Relaxed structures: Fm-3m K2SnCl6(100) on P3221 SiO2(10-11)

2 cells of K2SnCl6(100) on 3 of SiO2(10-11), with [001] along [1-10-1]; the film is strained by +4.6% and −2.1% in the plane and −1.1% along its normal. The learned potential PET-MAD placed the film on the substrate, for up to three pairs of terminations. DFT then relaxed up to 6 Å on each side of the interface, with the rest of the substrate held and the rest of the film rigid, and the same atoms of each slab alone.

The interface (48 Cl, 16 K, 108 O, 54 Si and 8 Sn atoms), relaxed in r2SCAN+rVV10:
234
Lattice="-7.311 -6.8404 0 7.311 -6.8404 0 0 0 53.76" pbc="T T F"
O -0.618 -11.086 6.774
O -3.055 -4.245 6.774
O 1.819 -4.245 6.774
Si -1.241 -10.576 8.068
Si -3.678 -3.736 8.068
Si 1.196 -3.736 8.068
O -1.223 -8.845 8.267
O 3.651 -8.845 8.267
O 1.214 -2.004 8.267
O -2.802 -10.886 8.455
O 2.072 -10.886 8.455
O -0.365 -4.046 8.455
Si -1.845 -7.809 9.23
Si 3.029 -7.809 9.23
Si 0.592 -0.969 9.23
O -6.16 -6.359 9.325
O -1.286 -6.359 9.325
O 3.588 -6.359 9.325
Si 1.095 -11.535 9.517
O -0.416 -11.012 9.463
Si -1.342 -4.695 9.517
Si 3.532 -4.695 9.517
O -2.853 -4.172 9.463
O 2.021 -4.172 9.463
O -3.141 -8.167 10.072
O 1.733 -8.167 10.072
O -0.704 -1.326 10.072
O 1.631 -11.27 11.024
O -0.806 -4.429 11.024
O 4.068 -4.429 11.024
Si -3.751 -7.775 11.546
Si 1.123 -7.775 11.546
Si 5.997 -7.775 11.546
O -5.261 -8.377 11.641
O -0.387 -8.377 11.641
O 4.487 -8.377 11.641
O -3.767 -6.181 11.649
O 1.107 -6.181 11.649
O 5.981 -6.181 11.649
Si -4.716 -4.979 12.175
Si 0.158 -4.979 12.175
Si 5.032 -4.979 12.175
O -1.33 -10.636 12.72
O -2.799 -8.429 12.662
O 2.075 -8.429 12.662
O -3.767 -3.795 12.72
O 1.107 -3.795 12.72
O -0.362 -1.588 12.662
Si -1.305 -9.024 12.847
Si 3.569 -9.024 12.847
Si 1.132 -2.183 12.847
O -5.636 -5.576 13.357
O -0.762 -5.576 13.357
O 4.112 -5.576 13.357
O -0.762 -8.64 14.315
O 4.112 -8.64 14.315
O 1.675 -1.8 14.315
Si 1.132 -12.033 14.825
Si -1.305 -5.192 14.825
Si 3.569 -5.192 14.825
O -0.345 -12.648 15.02
O 1.107 -10.421 14.952
O -2.782 -5.807 15.02
O 2.092 -5.807 15.02
O -1.33 -3.581 14.952
O 3.544 -3.581 14.952
Si -4.701 -9.226 15.497
Si 0.173 -9.226 15.497
Si -2.264 -2.385 15.497
O -3.767 -8.031 16.042
O 1.107 -8.031 16.042
O 5.981 -8.031 16.042
O -5.219 -5.804 15.974
O -0.345 -5.804 15.974
O 4.529 -5.804 15.974
Si -3.742 -6.419 16.169
Si 1.132 -6.419 16.169
Si 6.006 -6.419 16.169
O -0.762 -9.812 16.679
O 4.112 -9.812 16.679
O 1.675 -2.971 16.679
O -0.762 -12.876 17.637
O -3.199 -6.035 17.637
O 1.675 -6.035 17.637
Si -1.305 -9.428 18.147
Si 3.569 -9.428 18.147
Si 1.132 -2.588 18.147
O -2.782 -10.043 18.342
O 2.092 -10.043 18.342
O -6.204 -7.816 18.274
O -1.33 -7.816 18.274
O 3.544 -7.816 18.274
O -0.345 -3.202 18.342
Si 0.173 -13.462 18.819
Si -2.264 -6.621 18.819
Si 2.61 -6.621 18.819
O -0.345 -10.04 19.295
O -2.782 -3.2 19.295
O 2.092 -3.2 19.295
O 1.107 -12.267 19.364
O -1.33 -5.426 19.364
O 3.544 -5.426 19.364
Si 1.132 -10.655 19.49
Si -1.305 -3.814 19.49
Si 3.569 -3.814 19.49
O -3.199 -7.207 20
O 1.675 -7.207 20
O 6.549 -7.207 20
O -3.199 -10.271 20.959
O 1.675 -10.271 20.959
O -0.762 -3.431 20.959
Si 1.099 -6.809 21.449
Si 5.916 -6.837 21.433
O 4.471 -7.517 21.453
Si -3.773 -6.818 21.462
O 1.147 -5.195 21.524
O -0.385 -7.403 21.626
O -3.778 -5.213 21.573
O -1.407 -12.104 21.709
O -5.316 -7.363 21.655
Si 2.604 -10.863 22.143
Si 0.189 -4.044 22.113
Si -2.318 -10.831 22.203
O 3.547 -9.652 22.638
O -1.324 -9.65 22.643
O -2.837 -7.487 22.591
O 2.075 -7.412 22.596
O 1.108 -2.814 22.632
Si 3.535 -8.054 22.68
Si -1.323 -8.037 22.799
O -0.507 -0.69 22.817
Si 1.183 -1.235 22.851
O -0.736 -4.678 23.242
O 1.628 -11.39 23.289
O 4.016 -4.494 23.376
O 4.343 -7.559 23.995
O -0.734 -7.628 24.225
O -5.591 -7.675 24.284
Si 5.857 -7.888 24.415
O -2.872 -4.746 24.723
Si -1.36 -4.234 24.684
O -1.195 -2.582 24.66
Si 1.173 -10.931 24.784
O -0.362 -11.394 24.933
O 1.228 -9.305 24.873
Si 3.581 -4.155 24.918
O -3.688 -9.373 25.038
O 2.112 -4.704 25.239
Si 0.217 -8.16 25.439
Si -4.598 -8.118 25.547
O 6.302 -6.934 25.581
O -0.428 -4.812 25.832
O 2.071 -11.663 25.859
O 4.612 -4.906 25.919
O 1.111 -6.952 25.98
O -3.699 -6.885 25.98
Si -1.128 -12.198 26.114
Si -3.664 -5.224 26.146
Si 1.021 -5.348 26.296
Cl -0.977 -8.897 26.877
Cl 1.465 -1.968 26.965
O -3.026 -4.514 27.348
O -0.675 -12.053 27.601
O 1.337 -5.021 27.808
K 4.055 -9.008 28.174
K 3.875 -4.825 28.473
Cl 1.532 -10.044 29.145
Cl -1.243 -6.61 29.239
Cl -5.428 -6.625 29.288
Sn 0.095 -11.922 29.549
Cl -0.845 -3.109 29.472
Sn 0.509 -5.089 29.719
Cl 5.7 -6.782 30.033
Cl -1.565 -10.205 30.117
Cl 2.185 -6.859 30.108
Cl 2.223 -3.463 30.425
K -3.37 -5.184 31.775
Cl 0.617 -11.909 31.977
Cl -0.092 -5.213 32.098
Cl 4.015 -8.662 32.219
Cl -3.269 -8.382 32.238
K 0.28 -8.525 32.285
K 0.291 -1.682 32.314
K 4.052 -5.137 32.446
Cl -1.582 -10.256 34.67
Cl 2.221 -10.214 34.664
Sn -3.314 -8.534 34.668
Sn 3.997 -8.534 34.668
Cl -1.541 -6.854 34.671
Cl 5.77 -6.854 34.671
Cl -5.044 -6.809 34.666
Cl 2.267 -6.809 34.666
Cl -1.582 -3.416 34.67
Cl 2.221 -3.374 34.664
Cl 0.344 -11.954 37.121
Cl -3.318 -8.535 37.099
K 0.341 -8.534 37.089
Cl 3.993 -8.535 37.099
K -3.314 -5.113 37.132
Cl 0.344 -5.114 37.121
K 3.997 -5.113 37.132
K 0.341 -1.693 37.089
Cl -1.434 -6.794 39.549
Cl 5.877 -6.794 39.549
Sn 0.341 -11.954 39.552
Cl 2.115 -10.274 39.556
Cl -1.389 -10.229 39.55
Cl -5.238 -6.836 39.554
Cl 2.073 -6.836 39.554
Sn 0.341 -5.114 39.552
Cl -1.389 -3.389 39.55
Cl 2.115 -3.433 39.556
Cl 0.339 -11.954 41.988
K 0.34 -8.534 41.968
K -3.316 -5.117 41.999
Cl 0.339 -5.114 41.988
K 3.996 -5.117 41.999
K 0.341 -1.694 41.968
Cl -3.317 -8.543 42.067
Cl 3.994 -8.543 42.067
Cl -5.075 -6.838 44.448
Cl 2.236 -6.838 44.448
Cl -1.551 -10.232 44.463
Cl 2.233 -10.237 44.466
Sn -3.317 -8.54 44.515
Sn 3.994 -8.54 44.515
Cl -1.562 -6.835 44.451
Cl 5.75 -6.835 44.451
Cl -1.551 -3.392 44.463
Cl 2.233 -3.397 44.466
K 0.338 -8.513 46.266
K 0.338 -1.672 46.266
Cl -3.315 -8.526 46.953
Cl 3.996 -8.526 46.953

The strained slab of Fm-3m K2SnCl6(100) alone (48 Cl, 16 K and 8 Sn atoms), relaxed in r2SCAN+rVV10:
72
Lattice="-7.311 -6.8404 0 7.311 -6.8404 0 0 0 33.6" pbc="T T F"
Cl 0.259 -11.899 6.976
Cl 0.255 -5.064 6.97
K -3.331 -5.058 7.667
K 3.974 -5.059 7.667
Sn 0.301 -11.921 9.41
Cl -5.254 -6.784 9.441
Cl 2.051 -6.784 9.434
Sn 0.297 -5.075 9.404
Cl -1.453 -10.213 9.501
Cl 2.058 -10.216 9.466
Cl -1.461 -6.778 9.484
Cl 5.851 -6.777 9.48
Cl -1.457 -3.37 9.498
Cl 2.054 -3.374 9.453
Cl 0.321 -11.931 11.86
Cl -3.36 -8.496 11.929
K 0.272 -8.491 11.9
Cl 3.953 -8.495 11.93
K -3.399 -5.075 11.943
Cl 0.324 -5.088 11.851
K 0.277 -1.679 11.927
K 3.976 -5.078 11.951
Cl -1.627 -10.22 14.363
Cl 2.176 -10.178 14.357
Sn -3.36 -8.497 14.361
Sn 3.951 -8.497 14.361
Cl -5.09 -6.772 14.359
Cl -1.586 -6.817 14.364
Cl 2.221 -6.772 14.359
Cl 5.725 -6.817 14.364
Cl -1.628 -3.38 14.363
Cl 2.176 -3.337 14.357
Cl 0.299 -11.917 16.814
Cl -3.363 -8.499 16.793
K 0.296 -8.497 16.782
Cl 3.948 -8.499 16.793
K -3.359 -5.076 16.825
Cl 0.299 -5.077 16.814
K 3.952 -5.076 16.825
K 0.296 -1.657 16.782
Sn 0.296 -11.918 19.245
Cl -1.434 -10.192 19.243
Cl 2.07 -10.237 19.249
Cl -5.283 -6.8 19.247
Cl -1.48 -6.758 19.242
Cl 2.028 -6.8 19.247
Cl 5.831 -6.758 19.242
Sn 0.296 -5.077 19.245
Cl -1.434 -3.352 19.243
Cl 2.07 -3.397 19.249
Cl 0.294 -11.918 21.681
K 0.295 -8.498 21.661
K -3.361 -5.08 21.692
Cl 0.294 -5.077 21.681
K 3.95 -5.08 21.692
K 0.295 -1.657 21.661
Cl -3.362 -8.506 21.76
Cl 3.949 -8.506 21.76
Cl -5.121 -6.802 24.141
Cl -1.607 -6.798 24.144
Cl 2.19 -6.802 24.141
Cl 5.704 -6.798 24.144
Cl -1.597 -10.195 24.156
Cl 2.188 -10.201 24.159
Sn -3.362 -8.503 24.208
Sn 3.949 -8.503 24.208
Cl -1.597 -3.355 24.156
Cl 2.188 -3.36 24.159
K 0.293 -8.476 25.959
K 0.293 -1.636 25.959
Cl -3.36 -8.49 26.646
Cl 3.951 -8.49 26.646

The interface (48 Cl, 16 K, 108 O, 54 Si and 8 Sn atoms), relaxed in r2SCAN+rVV10:
234
Lattice="-7.311 -6.8404 0 7.311 -6.8404 0 0 0 53.76" pbc="T T F"
O -4.094 -6.699 7.024
O 0.78 -6.699 7.024
O 5.654 -6.699 7.024
O -1.694 -8.196 7.171
O 3.18 -8.196 7.171
O 0.743 -1.355 7.171
Si -2.732 -6.988 7.634
Si 2.142 -6.988 7.634
Si 7.016 -6.988 7.634
O -3.172 -10.365 7.756
O 1.702 -10.365 7.756
O -0.735 -3.524 7.756
Si -1.994 -9.377 8.214
Si 2.88 -9.377 8.214
Si 0.443 -2.537 8.214
O 0.51 -12.634 8.368
O -1.927 -5.794 8.368
O 2.947 -5.794 8.368
Si 0.67 -11.102 8.761
O -0.741 -10.239 8.778
Si -1.767 -4.262 8.761
Si 3.107 -4.262 8.761
O -3.178 -3.399 8.778
O 1.696 -3.399 8.778
O -2.891 -8.199 9.213
O 1.983 -8.199 9.213
O -0.454 -1.358 9.213
O 1.455 -11.072 10.211
O -0.982 -4.232 10.211
O 3.892 -4.232 10.211
Si -3.702 -7.757 10.603
Si 1.172 -7.757 10.603
Si 6.046 -7.757 10.603
O -3.898 -6.143 10.582
O 0.976 -6.143 10.582
O 5.85 -6.143 10.582
O -5.158 -8.42 10.804
O -0.284 -8.42 10.804
O 4.59 -8.42 10.804
Si -4.792 -4.936 11.221
Si 0.082 -4.936 11.221
Si 4.956 -4.936 11.221
O -1.33 -10.636 11.8
O -2.744 -8.309 11.779
O 2.13 -8.309 11.779
O -3.767 -3.795 11.8
O 1.107 -3.795 11.8
O -0.307 -1.468 11.779
Si -1.305 -9.024 11.926
Si 3.569 -9.024 11.926
Si 1.132 -2.183 11.926
O -5.636 -5.576 12.436
O -0.762 -5.576 12.436
O 4.112 -5.576 12.436
O -0.762 -8.64 13.395
O 4.112 -8.64 13.395
O 1.675 -1.8 13.395
Si 1.132 -12.033 13.905
Si -1.305 -5.192 13.905
Si 3.569 -5.192 13.905
O 1.107 -10.421 14.031
O -1.33 -3.581 14.031
O 3.544 -3.581 14.031
O -0.345 -12.648 14.1
O -2.782 -5.807 14.1
O 2.092 -5.807 14.1
Si -4.701 -9.226 14.576
Si 0.173 -9.226 14.576
Si -2.264 -2.385 14.576
O -3.767 -8.031 15.121
O 1.107 -8.031 15.121
O 5.981 -8.031 15.121
O -5.219 -5.804 15.053
O -0.345 -5.804 15.053
O 4.529 -5.804 15.053
Si -3.742 -6.419 15.248
Si 1.132 -6.419 15.248
Si 6.006 -6.419 15.248
O -0.762 -9.812 15.758
O 4.112 -9.812 15.758
O 1.675 -2.971 15.758
O -0.762 -12.876 16.716
O -3.199 -6.035 16.716
O 1.675 -6.035 16.716
Si -1.305 -9.428 17.226
Si 3.569 -9.428 17.226
Si 1.132 -2.588 17.226
O -2.782 -10.043 17.421
O 2.092 -10.043 17.421
O -6.204 -7.816 17.353
O -1.33 -7.816 17.353
O 3.544 -7.816 17.353
O -0.345 -3.202 17.421
Si 0.173 -13.462 17.898
Si -2.264 -6.621 17.898
Si 2.61 -6.621 17.898
O 1.107 -12.267 18.443
O -0.345 -10.04 18.374
O -1.33 -5.426 18.443
O 3.544 -5.426 18.443
O -2.782 -3.2 18.374
O 2.092 -3.2 18.374
Si 1.132 -10.655 18.569
Si -1.305 -3.814 18.569
Si 3.569 -3.814 18.569
O -3.199 -7.207 19.079
O 1.675 -7.207 19.079
O 6.549 -7.207 19.079
O -3.199 -10.271 20.038
O 1.675 -10.271 20.038
O -0.762 -3.431 20.038
Si -3.725 -6.789 20.542
O -1.286 -12.026 20.639
Si 1.155 -6.809 20.557
Si 6.021 -6.806 20.552
O -3.71 -5.17 20.639
O 1.137 -5.19 20.657
O -5.208 -7.36 20.784
O -0.327 -7.413 20.764
O 4.544 -7.405 20.773
Si -2.237 -10.851 21.201
Si 2.656 -10.825 21.188
Si 0.217 -3.983 21.2
O -2.771 -7.385 21.696
O 2.119 -7.404 21.705
O 1.152 -2.78 21.724
O -0.327 -0.564 21.701
O -1.331 -9.638 21.753
O 3.558 -9.632 21.767
Si -1.3 -8.023 21.905
Si 3.597 -8.014 21.944
Si 1.147 -1.171 21.918
O 1.767 -11.486 22.389
O 4.193 -4.663 22.398
O -0.671 -4.546 22.429
O -5.657 -7.655 23.411
O 4.136 -7.655 23.404
O -0.814 -7.632 23.379
Si 1.102 -11.031 23.787
O -3.791 -9.453 23.842
Si 3.622 -4.216 23.835
O 1.024 -9.449 23.885
Si -1.172 -4.126 23.898
O -0.286 -11.822 24.014
O -1.31 -2.551 24.041
O 2.208 -4.958 24.091
O -2.643 -4.847 24.058
Si -4.811 -8.405 24.61
Si 0.006 -8.344 24.604
Si 4.897 -8.344 24.707
Si -3.845 -5.607 24.662
O 2.14 -11.649 24.935
O -3.736 -7.117 25.014
O -0.246 -4.814 25.028
O 4.62 -4.71 25.039
Si -1.303 -12.36 25.14
O 1.049 -7.144 25.091
O 5.851 -7.082 25.227
Si 1.17 -5.555 25.158
O -0.791 -8.996 25.762
O 3.974 -8.989 25.771
O 1.876 -2.16 25.882
Cl -0.362 -11.76 26.949
K -3.015 -9.36 27.01
Cl 1.908 -5.196 27.079
K 1.981 -8.7 27.213
Cl -1.026 -7.134 28.049
Cl -1.593 -3.774 28.111
Cl 5.367 -7.296 29.302
Cl -5.813 -6.868 29.336
Sn -0.189 -5.271 29.252
Sn -0.436 -12.343 29.625
Cl -2.287 -10.757 29.725
Cl 1.056 -10.405 29.744
Cl 1.285 -3.535 30.024
Cl 1.504 -6.856 30.116
Cl -1.393 -5.431 31.356
Cl -0.428 -12.492 32.037
Cl 3.39 -8.858 31.998
Cl -3.944 -8.714 32.001
K -0.509 -8.633 31.995
K -4.462 -5.372 31.954
K -0.588 -2.061 32.047
K 3.381 -5.326 32.068
Cl -2.225 -10.485 34.432
Cl 1.579 -10.527 34.438
Sn -4 -8.805 34.436
Sn 3.311 -8.805 34.436
Cl -5.774 -7.124 34.439
Cl -2.27 -7.08 34.434
Cl 1.537 -7.124 34.439
Cl 5.041 -7.08 34.434
Cl 1.579 -3.687 34.438
Cl -2.225 -3.645 34.432
Cl -0.348 -12.225 36.889
Cl -3.996 -8.806 36.867
K -0.345 -8.805 36.857
Cl 3.315 -8.806 36.867
K -4 -5.384 36.9
Cl -0.348 -5.384 36.889
K 3.311 -5.384 36.9
K -0.345 -1.964 36.857
Sn -0.344 -12.225 39.32
Cl -2.118 -10.544 39.324
Cl 1.385 -10.5 39.318
Cl -5.88 -7.065 39.316
Cl -2.077 -7.107 39.322
Cl 1.431 -7.065 39.316
Cl 5.234 -7.107 39.322
Sn -0.344 -5.385 39.32
Cl -2.118 -3.704 39.324
Cl 1.385 -3.659 39.318
K -0.344 -8.805 41.736
K -0.344 -1.965 41.736
Cl -0.342 -12.225 41.756
Cl -3.997 -8.814 41.835
Cl 3.314 -8.814 41.835
K -3.999 -5.388 41.767
Cl -0.342 -5.385 41.756
K 3.312 -5.388 41.767
Cl -2.237 -10.508 44.234
Cl 1.548 -10.503 44.231
Cl -5.753 -7.105 44.218
Cl -2.239 -7.109 44.216
Cl 1.558 -7.105 44.218
Cl 5.072 -7.109 44.216
Cl -2.237 -3.668 44.234
Cl 1.548 -3.662 44.231
Sn -3.998 -8.81 44.283
Sn 3.313 -8.81 44.283
K -0.342 -8.784 46.034
K -0.342 -1.943 46.034
Cl -4 -8.797 46.721
Cl 3.311 -8.797 46.721
